Relaxed structures from a DFT study of C at the Σ5 (310)[001] symmetric tilt grain boundary in fcc Cu

They can include metastable forms and reference structures, such as a clean host or a free molecule. Learned potentials proposed many of the starting structures, and made any amorphous part.

A periodic cell (CCu160), relaxed in r2SCAN with the first 24 atoms held:
161
Lattice="7.1513 5.6536 0 -7.1513 5.6536 0 0 0 23.2678" pbc="T T T"
Cu 0.894 0.896 0
Cu -4.469 4.713 0
Cu -0.894 4.713 0
Cu 2.682 4.714 0
Cu -2.682 6.549 0
Cu 0.894 6.549 0
Cu 4.47 6.549 0
Cu -0.894 10.367 0
Cu -2.681 3.13 1.147
Cu 0.894 3.131 1.147
Cu -2.682 8.784 1.147
Cu 0.894 8.784 1.147
Cu -0.894 1.404 1.563
Cu -4.469 7.059 1.563
Cu -0.894 7.058 1.563
Cu 2.682 7.058 1.563
Cu -0.894 1.404 21.704
Cu -4.469 7.059 21.704
Cu -0.894 7.058 21.704
Cu 2.682 7.058 21.704
Cu -2.681 3.13 22.12
Cu 0.894 3.131 22.12
Cu -2.682 8.784 22.12
Cu 0.894 8.784 22.12
Cu -6.258 5.355 2.097
Cu -2.683 5.354 2.092
Cu 0.895 5.355 2.09
Cu 4.472 5.354 2.093
Cu -4.469 3.691 2.699
Cu -0.895 3.696 2.696
Cu 2.684 3.696 2.693
Cu -0.894 9.345 2.698
Cu 0.894 1.951 3.284
Cu -2.682 7.603 3.28
Cu 0.894 7.604 3.28
Cu 4.471 7.602 3.281
Cu -4.47 5.925 3.818
Cu -0.893 5.93 3.818
Cu 2.683 5.928 3.819
Cu 6.259 5.923 3.818
Cu -2.682 4.234 4.377
Cu 0.895 4.235 4.371
Cu 4.471 4.236 4.377
Cu 0.896 9.883 4.378
Cu -0.895 2.532 4.956
Cu 2.685 2.535 4.953
Cu -0.891 8.19 4.957
Cu 2.683 8.187 4.958
Cu 0.895 0.829 5.523
Cu -2.687 6.492 5.526
Cu 0.894 6.493 5.519
Cu 4.475 6.488 5.525
Cu -4.47 4.797 6.079
Cu -0.91 4.813 6.068
Cu 2.699 4.812 6.07
Cu -0.886 10.45 6.079
Cu -2.694 3.096 6.641
Cu 0.895 3.09 6.615
Cu 0.899 8.746 6.646
Cu -2.667 8.758 6.639
Cu -0.897 1.384 7.237
Cu -4.459 7.042 7.234
Cu -0.896 7.072 7.227
Cu 2.685 7.065 7.23
Cu -6.251 5.333 7.789
Cu -2.694 5.381 7.796
Cu 0.889 5.446 7.802
Cu 4.485 5.384 7.795
Cu -4.454 3.691 8.339
Cu -0.902 9.352 8.34
Cu -1.007 3.694 8.357
Cu 2.796 3.701 8.352
C 0.894 3.641 8.483
Cu -2.648 7.606 8.933
Cu 4.438 7.598 8.94
Cu 0.892 7.65 8.92
Cu 0.9 1.803 9.017
Cu 6.219 5.93 9.548
Cu -4.419 5.93 9.551
Cu -0.907 5.97 9.574
Cu 2.69 5.97 9.57
Cu -2.706 4.234 10.094
Cu 4.497 4.246 10.092
Cu 0.897 9.954 10.066
Cu 0.894 4.284 10.289
Cu -0.932 2.508 10.519
Cu 2.73 2.512 10.519
Cu -0.859 8.198 10.509
Cu 2.644 8.195 10.51
Cu -2.689 6.628 11.648
Cu 0.898 0.956 11.684
Cu -4.472 4.769 11.665
Cu -0.976 4.784 11.688
Cu 2.766 4.791 11.686
Cu 0.893 6.571 11.694
Cu 4.486 6.629 11.655
Cu -0.882 10.424 11.663
Cu -0.896 2.544 12.807
Cu 2.692 2.546 12.806
Cu -0.883 8.179 12.805
Cu 2.682 8.177 12.806
Cu 0.897 4.272 13.163
Cu 4.502 4.254 13.248
Cu 0.899 9.903 13.227
Cu -2.707 4.252 13.253
Cu -4.477 5.967 13.758
Cu -0.899 5.96 13.776
Cu 2.692 5.959 13.777
Cu 6.271 5.966 13.758
Cu 0.898 1.981 14.357
Cu -2.678 7.619 14.363
Cu 0.898 7.611 14.365
Cu 4.474 7.617 14.364
Cu -0.889 3.709 14.944
Cu 2.68 3.709 14.943
Cu -4.476 3.702 14.953
Cu -0.882 9.356 14.953
Cu -6.254 5.387 15.482
Cu -2.686 5.383 15.489
Cu 0.896 5.373 15.471
Cu 4.478 5.382 15.487
Cu -0.889 1.423 16.043
Cu -4.468 7.077 16.043
Cu -0.891 7.071 16.05
Cu 2.685 7.071 16.05
Cu -2.68 3.118 16.623
Cu 0.896 3.118 16.625
Cu -2.679 8.771 16.622
Cu 0.897 8.77 16.628
Cu -4.47 4.818 17.192
Cu -0.893 4.815 17.19
Cu 2.683 4.816 17.19
Cu -0.89 10.472 17.191
Cu 0.896 0.85 17.741
Cu -2.681 6.503 17.743
Cu 0.897 6.499 17.737
Cu 4.473 6.503 17.742
Cu -0.893 2.548 18.307
Cu 2.683 2.548 18.307
Cu -0.892 8.204 18.31
Cu 2.683 8.203 18.31
Cu -2.682 4.248 18.887
Cu 0.895 4.246 18.887
Cu 4.471 4.247 18.886
Cu 0.895 9.9 18.887
Cu -4.47 5.937 19.449
Cu -0.892 5.937 19.448
Cu 2.683 5.937 19.448
Cu 6.259 5.938 19.449
Cu 0.895 1.96 19.983
Cu -2.68 7.612 19.984
Cu 0.895 7.612 19.981
Cu 4.471 7.613 19.983
Cu -4.47 3.7 20.571
Cu -0.894 3.699 20.567
Cu 2.682 3.7 20.568
Cu -0.894 9.355 20.572
Cu -6.257 5.359 21.172
Cu -2.681 5.358 21.174
Cu 0.894 5.359 21.173
Cu 4.47 5.359 21.173

A periodic cell (CCu159), relaxed in r2SCAN with the first 24 atoms held:
160
Lattice="7.1513 5.6536 0 -7.1513 5.6536 0 0 0 23.2678" pbc="T T T"
Cu 0.894 0.896 0
Cu -4.469 4.713 0
Cu -0.894 4.713 0
Cu 2.682 4.714 0
Cu -2.682 6.549 0
Cu 0.894 6.549 0
Cu 4.47 6.549 0
Cu -0.894 10.367 0
Cu -2.681 3.13 1.147
Cu 0.894 3.131 1.147
Cu -2.682 8.784 1.147
Cu 0.894 8.784 1.147
Cu -0.894 1.404 1.563
Cu -4.469 7.059 1.563
Cu -0.894 7.058 1.563
Cu 2.682 7.058 1.563
Cu -0.894 1.404 21.704
Cu -4.469 7.059 21.704
Cu -0.894 7.058 21.704
Cu 2.682 7.058 21.704
Cu -2.681 3.13 22.12
Cu 0.894 3.131 22.12
Cu -2.682 8.784 22.12
Cu 0.894 8.784 22.12
Cu -6.257 5.359 2.105
Cu -2.682 5.36 2.107
Cu 0.896 5.36 2.108
Cu 4.469 5.359 2.106
Cu -4.468 3.696 2.712
Cu -0.893 3.698 2.712
Cu 2.684 3.697 2.714
Cu -0.892 9.352 2.715
Cu 0.896 1.958 3.298
Cu -2.68 7.615 3.3
Cu 0.896 7.615 3.301
Cu 4.469 7.613 3.299
Cu -4.468 5.939 3.841
Cu -0.892 5.937 3.841
Cu 2.685 5.939 3.841
Cu 6.259 5.942 3.843
Cu -2.683 4.246 4.403
Cu 0.897 4.245 4.402
Cu 4.471 4.255 4.402
Cu 0.899 9.908 4.401
Cu -0.891 2.554 4.982
Cu 2.686 2.551 4.989
Cu -0.891 8.205 4.983
Cu 2.685 8.205 4.989
Cu 0.902 0.863 5.563
Cu -2.685 6.497 5.555
Cu 0.901 6.497 5.554
Cu 4.466 6.516 5.563
Cu -4.47 4.822 6.118
Cu -0.89 4.807 6.112
Cu 2.688 4.824 6.118
Cu -0.889 10.48 6.11
Cu -2.686 3.14 6.687
Cu 0.908 3.141 6.688
Cu -2.679 8.766 6.664
Cu 0.898 8.766 6.662
Cu -0.887 1.458 7.243
Cu -0.89 7.031 7.226
Cu -4.451 7.079 7.284
Cu 2.671 7.082 7.282
Cu -6.264 5.372 7.829
Cu 4.485 5.375 7.83
Cu -2.681 5.392 7.854
Cu 0.901 5.393 7.854
Cu -0.889 9.332 8.324
Cu -4.51 3.718 8.38
Cu 2.733 3.718 8.381
Cu -0.888 3.764 8.402
Cu 0.905 1.993 8.925
Cu 4.469 7.648 8.924
Cu -2.627 7.617 8.981
Cu 0.85 7.621 8.976
Cu 6.264 5.964 9.451
Cu -4.523 5.937 9.555
Cu 2.743 5.94 9.557
Cu -0.886 6.134 9.763
C -0.888 8.212 10.011
Cu -2.684 4.278 10.092
Cu 0.906 4.276 10.092
Cu 4.74 4.056 10.289
Cu 0.629 9.708 10.298
Cu -0.89 2.475 10.492
Cu 2.703 2.531 10.477
Cu 2.671 8.188 10.477
Cu 1.056 1.054 11.623
Cu -4.548 4.717 11.607
Cu -0.889 4.66 11.648
Cu 2.772 4.713 11.606
Cu 4.311 6.711 11.63
Cu 6.258 5.301 11.725
Cu -2.792 6.474 11.704
Cu 1.012 6.473 11.705
Cu -0.9 8.236 12.022
Cu -0.891 2.433 12.788
Cu 2.744 2.549 12.781
Cu 2.631 8.207 12.783
Cu 4.568 4.267 13.149
Cu 0.804 9.923 13.147
Cu -2.698 4.235 13.166
Cu 0.921 4.233 13.165
Cu -0.891 6.014 13.613
Cu -4.471 5.955 13.705
Cu 2.691 5.956 13.702
Cu 6.26 5.974 13.938
Cu -2.584 7.634 14.223
Cu 0.806 7.635 14.223
Cu 0.926 1.986 14.343
Cu 4.447 7.641 14.345
Cu -4.499 3.718 14.902
Cu -0.889 3.725 14.877
Cu 2.716 3.717 14.9
Cu -0.89 9.315 14.852
Cu -2.669 5.395 15.414
Cu 0.888 5.395 15.412
Cu -6.234 5.387 15.466
Cu 4.452 5.387 15.465
Cu -4.429 7.084 15.986
Cu -0.891 7.059 15.995
Cu 2.647 7.085 15.985
Cu -0.89 1.473 16.069
Cu -2.693 3.139 16.589
Cu 0.912 3.138 16.588
Cu -2.662 8.764 16.569
Cu 0.879 8.765 16.571
Cu -0.891 4.815 17.148
Cu -0.892 10.477 17.134
Cu -4.466 4.825 17.157
Cu 2.682 4.824 17.155
Cu 0.911 0.865 17.713
Cu -2.675 6.501 17.709
Cu 0.891 6.5 17.708
Cu 4.458 6.519 17.713
Cu -0.892 2.566 18.299
Cu 2.695 2.553 18.275
Cu -0.892 8.203 18.276
Cu 2.671 8.207 18.274
Cu 0.898 4.25 18.865
Cu -2.684 4.25 18.865
Cu 4.475 4.251 18.852
Cu 0.891 9.906 18.854
Cu -4.467 5.94 19.43
Cu -0.893 5.937 19.428
Cu 2.68 5.94 19.428
Cu 6.258 5.944 19.416
Cu 0.899 1.964 19.969
Cu -2.678 7.616 19.966
Cu 0.892 7.616 19.966
Cu 4.467 7.617 19.969
Cu -4.473 3.699 20.553
Cu -0.894 3.701 20.561
Cu 2.685 3.699 20.552
Cu -0.894 9.353 20.552
Cu -6.259 5.361 21.157
Cu -2.681 5.36 21.162
Cu 0.896 5.36 21.162
Cu 4.474 5.36 21.157

A slab (CCu160), relaxed in r2SCAN with the first 24 atoms held:
161
Lattice="7.1513 5.6536 0 -7.1513 5.6536 0 0 0 35.08" pbc="T T F"
Cu -0.896 1.426 16.55
Cu -4.472 7.081 16.55
Cu -0.896 7.08 16.55
Cu 2.679 7.08 16.55
Cu -2.684 3.153 16.962
Cu 0.891 3.153 16.962
Cu -2.684 8.807 16.962
Cu 0.891 8.807 16.962
Cu 0.891 0.918 18.105
Cu -4.472 4.739 18.09
Cu -0.896 4.739 18.09
Cu 2.679 4.74 18.09
Cu -2.684 6.572 18.105
Cu 0.891 6.572 18.105
Cu 4.467 6.572 18.105
Cu -0.896 10.393 18.09
Cu -2.684 3.146 19.253
Cu 0.891 3.147 19.253
Cu -2.684 8.8 19.253
Cu 0.891 8.8 19.253
Cu -0.896 1.416 19.671
Cu -4.472 7.071 19.671
Cu -0.896 7.07 19.671
Cu 2.679 7.07 19.671
Cu -4.463 4.722 6.446
Cu -0.865 4.848 6.493
Cu 2.685 4.959 6.492
Cu -0.919 10.5 6.49
C -4.467 6.592 6.573
Cu 0.827 0.874 6.907
Cu -2.609 6.528 6.907
Cu 0.862 6.552 6.996
Cu 4.509 6.554 6.995
Cu 2.683 2.641 7.399
Cu -0.885 2.57 7.493
Cu -0.897 8.223 7.491
Cu 2.684 8.16 7.488
Cu -2.671 4.2 8.015
Cu 0.903 4.256 8.029
Cu 4.467 4.256 8.028
Cu 0.889 9.854 8.013
Cu -4.467 5.985 8.636
Cu -0.9 5.979 8.631
Cu 2.684 5.97 8.65
Cu 6.268 5.977 8.629
Cu 0.895 2.027 9.186
Cu -2.679 7.681 9.186
Cu 0.89 7.671 9.207
Cu 4.478 7.67 9.206
Cu -4.468 3.706 9.739
Cu 2.684 3.701 9.742
Cu -0.89 3.711 9.757
Cu -0.893 9.364 9.756
Cu -6.254 5.391 10.307
Cu -2.683 5.392 10.308
Cu 0.896 5.394 10.323
Cu 4.472 5.393 10.321
Cu -0.884 1.431 10.884
Cu -4.468 7.086 10.892
Cu -0.9 7.085 10.885
Cu 2.685 7.085 10.887
Cu -2.682 3.135 11.452
Cu 0.901 3.131 11.451
Cu -2.686 8.784 11.451
Cu 0.896 8.787 11.452
Cu -4.469 4.824 12.009
Cu -0.892 4.826 12.023
Cu 2.683 4.825 12.024
Cu -0.893 10.479 12.023
Cu 0.896 0.862 12.578
Cu -2.684 6.516 12.578
Cu 0.894 6.518 12.58
Cu 4.471 6.52 12.581
Cu -0.894 2.563 13.14
Cu -0.895 8.216 13.14
Cu 2.68 8.217 13.144
Cu 2.682 2.563 13.153
Cu -2.684 4.262 13.716
Cu 0.894 4.26 13.718
Cu 4.468 4.26 13.719
Cu 0.894 9.916 13.716
Cu -4.471 5.95 14.283
Cu -0.896 5.954 14.283
Cu 2.68 5.955 14.286
Cu 6.256 5.955 14.283
Cu 0.892 1.978 14.821
Cu -2.682 7.631 14.822
Cu 0.891 7.632 14.825
Cu 4.468 7.631 14.825
Cu -4.472 3.717 15.404
Cu -0.898 3.717 15.403
Cu 2.68 3.721 15.412
Cu -0.894 9.371 15.403
Cu -6.259 5.38 16.006
Cu -2.683 5.38 16.007
Cu 0.889 5.38 16.005
Cu 4.472 5.38 16.005
Cu -6.26 5.373 20.2
Cu -2.684 5.373 20.2
Cu 0.892 5.374 20.202
Cu 4.466 5.374 20.201
Cu -4.472 3.714 20.802
Cu -0.896 3.714 20.802
Cu 2.679 3.713 20.804
Cu -0.896 9.368 20.801
Cu 0.892 1.971 21.392
Cu -2.683 7.624 21.393
Cu 0.893 7.624 21.392
Cu 4.468 7.625 21.393
Cu -4.47 5.946 21.931
Cu -0.894 5.945 21.932
Cu 2.682 5.945 21.934
Cu 6.257 5.945 21.932
Cu -2.682 4.256 22.489
Cu 0.894 4.256 22.49
Cu 4.47 4.256 22.489
Cu 0.894 9.91 22.489
Cu -0.894 2.56 23.067
Cu 2.682 2.56 23.069
Cu -0.894 8.214 23.066
Cu 2.682 8.214 23.066
Cu 0.894 0.86 23.637
Cu -2.682 6.513 23.637
Cu 0.893 6.513 23.637
Cu 4.47 6.514 23.637
Cu -4.47 4.822 24.196
Cu -0.895 4.822 24.196
Cu 2.681 4.823 24.197
Cu -0.894 10.476 24.196
Cu -2.682 3.127 24.763
Cu 0.893 3.128 24.764
Cu -2.682 8.781 24.763
Cu 0.894 8.781 24.763
Cu -0.893 1.442 25.333
Cu -4.469 7.095 25.334
Cu -0.894 7.095 25.333
Cu 2.682 7.095 25.332
Cu -6.257 5.412 25.893
Cu -2.682 5.412 25.893
Cu 0.894 5.412 25.892
Cu 4.47 5.412 25.892
Cu -4.468 3.713 26.443
Cu -0.893 3.713 26.443
Cu 2.684 3.713 26.443
Cu -0.892 9.366 26.443
Cu 0.896 1.959 27.068
Cu -2.679 7.612 27.068
Cu 0.896 7.611 27.068
Cu 4.472 7.611 27.068
Cu -4.468 5.945 27.608
Cu -0.892 5.945 27.608
Cu 2.683 5.945 27.607
Cu 6.259 5.945 27.607
Cu -2.679 4.256 28.08
Cu 0.896 4.257 28.08
Cu 4.473 4.257 28.08
Cu 0.897 9.91 28.08
Cu -0.892 2.604 28.582
Cu 2.684 2.605 28.582
Cu -0.891 8.258 28.582
Cu 2.684 8.256 28.582

A slab (CCu159), relaxed in r2SCAN with the first 24 atoms held:
160
Lattice="7.1513 5.6536 0 -7.1513 5.6536 0 0 0 35.08" pbc="T T F"
Cu -0.896 1.426 16.55
Cu -4.472 7.081 16.55
Cu -0.896 7.08 16.55
Cu 2.679 7.08 16.55
Cu -2.684 3.153 16.962
Cu 0.891 3.153 16.962
Cu -2.684 8.807 16.962
Cu 0.891 8.807 16.962
Cu 0.891 0.918 18.105
Cu -4.472 4.739 18.09
Cu -0.896 4.739 18.09
Cu 2.679 4.74 18.09
Cu -2.684 6.572 18.105
Cu 0.891 6.572 18.105
Cu 4.467 6.572 18.105
Cu -0.896 10.393 18.09
Cu -2.684 3.146 19.253
Cu 0.891 3.147 19.253
Cu -2.684 8.8 19.253
Cu 0.891 8.8 19.253
Cu -0.896 1.416 19.671
Cu -4.472 7.071 19.671
Cu -0.896 7.07 19.671
Cu 2.679 7.07 19.671
Cu -4.465 4.872 6.499
Cu -0.889 4.873 6.498
Cu 2.687 4.874 6.496
Cu -0.89 10.526 6.496
Cu 0.899 0.872 7.002
Cu -2.677 6.526 7.001
Cu 0.899 6.527 7
Cu 4.475 6.526 7
Cu -0.889 2.559 7.477
Cu 2.687 2.56 7.477
Cu -0.89 8.213 7.477
Cu 2.687 8.213 7.477
Cu -2.677 4.226 8.013
Cu 0.899 4.226 8.012
Cu 4.474 4.226 8.011
Cu 0.898 9.879 8.012
Cu -4.466 5.981 8.636
Cu -0.89 5.981 8.636
Cu 2.686 5.98 8.635
Cu 6.261 5.98 8.635
Cu 0.897 2.027 9.193
Cu -2.678 7.681 9.194
Cu 0.897 7.681 9.193
Cu 4.473 7.68 9.193
Cu -0.892 9.363 9.75
Cu -4.467 3.709 9.75
Cu -0.891 3.709 9.75
Cu 2.685 3.709 9.75
Cu -6.255 5.392 10.312
Cu -2.679 5.392 10.313
Cu 0.897 5.392 10.312
Cu 4.472 5.391 10.311
Cu -0.891 1.435 10.884
Cu -4.467 7.089 10.885
Cu -0.891 7.089 10.884
Cu 2.684 7.089 10.883
Cu -2.68 3.132 11.453
Cu 0.896 3.132 11.454
Cu -2.68 8.786 11.454
Cu 0.895 8.786 11.454
Cu -4.468 4.827 12.017
Cu -0.891 4.826 12.017
Cu 2.684 4.826 12.017
Cu -0.892 10.48 12.017
Cu 0.894 0.862 12.578
Cu -2.68 6.515 12.579
Cu 0.896 6.516 12.578
Cu 4.471 6.516 12.577
Cu -0.893 2.562 13.145
Cu 2.683 2.562 13.146
Cu -0.893 8.215 13.146
Cu 2.683 8.216 13.144
Cu -2.682 4.261 13.718
Cu 0.894 4.261 13.72
Cu 4.47 4.261 13.719
Cu 0.893 9.914 13.718
Cu -4.471 5.954 14.284
Cu -0.894 5.953 14.285
Cu 2.681 5.954 14.285
Cu 6.255 5.954 14.285
Cu 0.891 1.977 14.823
Cu -2.683 7.631 14.825
Cu 0.893 7.63 14.824
Cu 4.467 7.63 14.824
Cu -4.472 3.717 15.404
Cu -0.897 3.717 15.405
Cu 2.68 3.717 15.404
Cu -0.896 9.371 15.405
Cu -6.259 5.379 16.005
Cu -2.684 5.379 16.004
Cu 0.892 5.378 16.007
Cu 4.468 5.378 16.007
Cu -6.261 5.373 20.2
Cu -2.683 5.372 20.203
Cu 0.891 5.373 20.199
Cu 4.466 5.373 20.2
Cu -4.472 3.713 20.804
Cu -0.897 3.711 20.807
Cu 2.68 3.709 20.808
Cu -0.896 9.364 20.806
Cu 0.892 1.969 21.395
Cu -2.682 7.622 21.39
Cu 0.891 7.623 21.398
Cu 4.467 7.624 21.394
Cu -4.47 5.942 21.93
Cu -0.896 5.942 21.932
Cu 2.677 5.946 21.932
Cu 6.258 5.946 21.932
Cu -2.681 4.253 22.495
Cu 0.893 4.252 22.485
Cu 4.468 4.254 22.484
Cu 0.893 9.908 22.484
Cu -0.897 2.557 23.071
Cu 2.685 2.554 23.071
Cu -0.899 8.209 23.073
Cu 2.684 8.215 23.066
Cu 0.9 0.856 23.636
Cu -2.683 6.506 23.634
Cu 0.885 6.508 23.642
Cu 4.469 6.508 23.631
Cu -4.464 4.822 24.201
Cu -0.896 4.82 24.201
Cu 2.679 4.817 24.187
Cu -0.895 10.476 24.191
Cu -2.681 3.127 24.774
Cu 0.894 3.127 24.759
Cu -2.688 8.782 24.765
Cu 0.895 8.783 24.755
Cu -0.901 1.427 25.326
Cu -4.473 7.104 25.339
Cu -0.896 7.097 25.339
Cu 2.683 7.087 25.315
Cu -6.25 5.408 25.891
Cu -2.674 5.41 25.91
Cu 0.893 5.4 25.895
Cu 4.46 5.405 25.88
Cu -4.47 3.678 26.444
Cu -0.899 9.379 26.433
Cu -0.89 3.68 26.451
Cu 2.681 3.707 26.483
Cu 0.924 1.981 27.043
Cu 0.895 7.621 27.033
Cu 4.461 7.571 27.094
Cu -2.744 7.717 27.107
Cu -4.55 5.938 27.645
Cu 2.637 5.944 27.59
Cu 6.323 5.958 27.598
Cu -0.81 5.934 27.689
C -2.682 6.019 27.944
Cu 0.912 4.225 28.07
Cu 4.493 4.356 28.057
Cu 0.885 9.891 28.085
Cu -2.692 4.155 28.189
Cu -0.874 2.564 28.584
Cu 2.642 8.213 28.6
Cu -0.872 8.284 28.573

A slab (CCu160), relaxed in r2SCAN with the first 24 atoms held:
161
Lattice="7.1513 5.6536 0 -7.1513 5.6536 0 0 0 35.08" pbc="T T F"
Cu -0.896 1.426 16.55
Cu -4.472 7.081 16.55
Cu -0.896 7.08 16.55
Cu 2.679 7.08 16.55
Cu -2.684 3.153 16.962
Cu 0.891 3.153 16.962
Cu -2.684 8.807 16.962
Cu 0.891 8.807 16.962
Cu 0.891 0.918 18.105
Cu -4.472 4.739 18.09
Cu -0.896 4.739 18.09
Cu 2.679 4.74 18.09
Cu -2.684 6.572 18.105
Cu 0.891 6.572 18.105
Cu 4.467 6.572 18.105
Cu -0.896 10.393 18.09
Cu -2.684 3.146 19.253
Cu 0.891 3.147 19.253
Cu -2.684 8.8 19.253
Cu 0.891 8.8 19.253
Cu -0.896 1.416 19.671
Cu -4.472 7.071 19.671
Cu -0.896 7.07 19.671
Cu 2.679 7.07 19.671
Cu -4.426 4.83 6.474
Cu -0.896 4.899 6.493
Cu 2.688 4.896 6.492
Cu -0.932 10.484 6.472
Cu 0.896 0.766 6.876
Cu -2.66 6.497 6.988
Cu 4.452 6.498 6.986
Cu 0.897 6.597 7.001
C 0.898 2.633 7.102
Cu -0.974 2.544 7.394
Cu 2.768 2.544 7.396
Cu -0.934 8.209 7.473
Cu 2.727 8.21 7.474
Cu -2.674 4.23 8.034
Cu 4.467 4.231 8.033
Cu 0.896 4.306 8.032
Cu 0.896 9.84 7.969
Cu 6.261 5.949 8.623
Cu -4.47 5.95 8.624
Cu -0.892 5.999 8.648
Cu 2.685 5.997 8.648
Cu 0.893 2.022 9.169
Cu -2.69 7.672 9.191
Cu 0.898 7.679 9.201
Cu 4.484 7.671 9.19
Cu -4.471 3.694 9.751
Cu -0.898 3.713 9.756
Cu 2.689 3.711 9.755
Cu -0.887 9.348 9.751
Cu -6.256 5.388 10.294
Cu -2.688 5.393 10.317
Cu 0.898 5.4 10.325
Cu 4.48 5.389 10.317
Cu -0.884 1.431 10.877
Cu -4.476 7.087 10.877
Cu -0.895 7.089 10.895
Cu 2.689 7.088 10.893
Cu -2.675 3.128 11.452
Cu 0.894 3.126 11.455
Cu -2.686 8.781 11.453
Cu 0.897 8.781 11.459
Cu -4.474 4.824 12.013
Cu -0.891 4.825 12.018
Cu 2.682 4.824 12.017
Cu -0.888 10.475 12.014
Cu 0.894 0.858 12.572
Cu -2.685 6.513 12.582
Cu 0.895 6.517 12.589
Cu 4.474 6.513 12.582
Cu -0.893 2.561 13.145
Cu 2.68 2.56 13.146
Cu -0.896 8.216 13.146
Cu 2.684 8.217 13.145
Cu -2.683 4.26 13.715
Cu 0.894 4.26 13.722
Cu 4.469 4.26 13.715
Cu 0.893 9.914 13.721
Cu -4.473 5.953 14.281
Cu -0.895 5.952 14.284
Cu 2.682 5.953 14.284
Cu 6.257 5.954 14.281
Cu 0.892 1.976 14.821
Cu -2.684 7.631 14.825
Cu 0.892 7.632 14.827
Cu 4.468 7.631 14.825
Cu -4.471 3.717 15.404
Cu -0.897 3.718 15.403
Cu 2.681 3.718 15.404
Cu -0.897 9.371 15.404
Cu -6.259 5.379 16.007
Cu -2.685 5.379 16.005
Cu 0.893 5.379 16.011
Cu 4.47 5.379 16.004
Cu -6.26 5.372 20.199
Cu -2.686 5.373 20.201
Cu 0.891 5.373 20.199
Cu 4.467 5.372 20.2
Cu -4.472 3.712 20.802
Cu -0.897 3.713 20.802
Cu 2.68 3.713 20.802
Cu -0.896 9.366 20.801
Cu 0.892 1.97 21.393
Cu -2.683 7.623 21.392
Cu 0.892 7.623 21.392
Cu 4.468 7.623 21.392
Cu -4.471 5.945 21.932
Cu -0.894 5.944 21.931
Cu 2.682 5.944 21.932
Cu 6.257 5.944 21.932
Cu -2.683 4.255 22.489
Cu 0.894 4.255 22.487
Cu 4.47 4.255 22.489
Cu 0.893 9.908 22.489
Cu -0.894 2.56 23.067
Cu 2.682 2.559 23.067
Cu -0.894 8.213 23.067
Cu 2.682 8.213 23.067
Cu 0.893 0.859 23.638
Cu -2.682 6.512 23.637
Cu 0.893 6.513 23.636
Cu 4.469 6.512 23.636
Cu -4.471 4.821 24.197
Cu -0.895 4.822 24.195
Cu 2.681 4.822 24.195
Cu -0.895 10.475 24.197
Cu -2.683 3.126 24.764
Cu 0.893 3.127 24.762
Cu -2.682 8.78 24.763
Cu 0.893 8.78 24.764
Cu -0.895 1.441 25.333
Cu -4.469 7.094 25.333
Cu -0.894 7.094 25.333
Cu 2.681 7.094 25.333
Cu -6.258 5.411 25.893
Cu -2.682 5.412 25.893
Cu 0.894 5.412 25.892
Cu 4.469 5.412 25.893
Cu -4.469 3.712 26.444
Cu -0.893 3.712 26.442
Cu 2.683 3.712 26.442
Cu -0.893 9.365 26.444
Cu 0.896 1.957 27.066
Cu -2.679 7.611 27.068
Cu 0.896 7.611 27.069
Cu 4.471 7.611 27.068
Cu -4.468 5.944 27.608
Cu -0.892 5.944 27.608
Cu 2.682 5.944 27.608
Cu 6.259 5.944 27.607
Cu -2.679 4.255 28.081
Cu 0.896 4.256 28.08
Cu 4.471 4.256 28.081
Cu 0.896 9.909 28.081
Cu -0.891 2.603 28.581
Cu 2.683 2.604 28.581
Cu -0.892 8.257 28.583
Cu 2.683 8.257 28.584
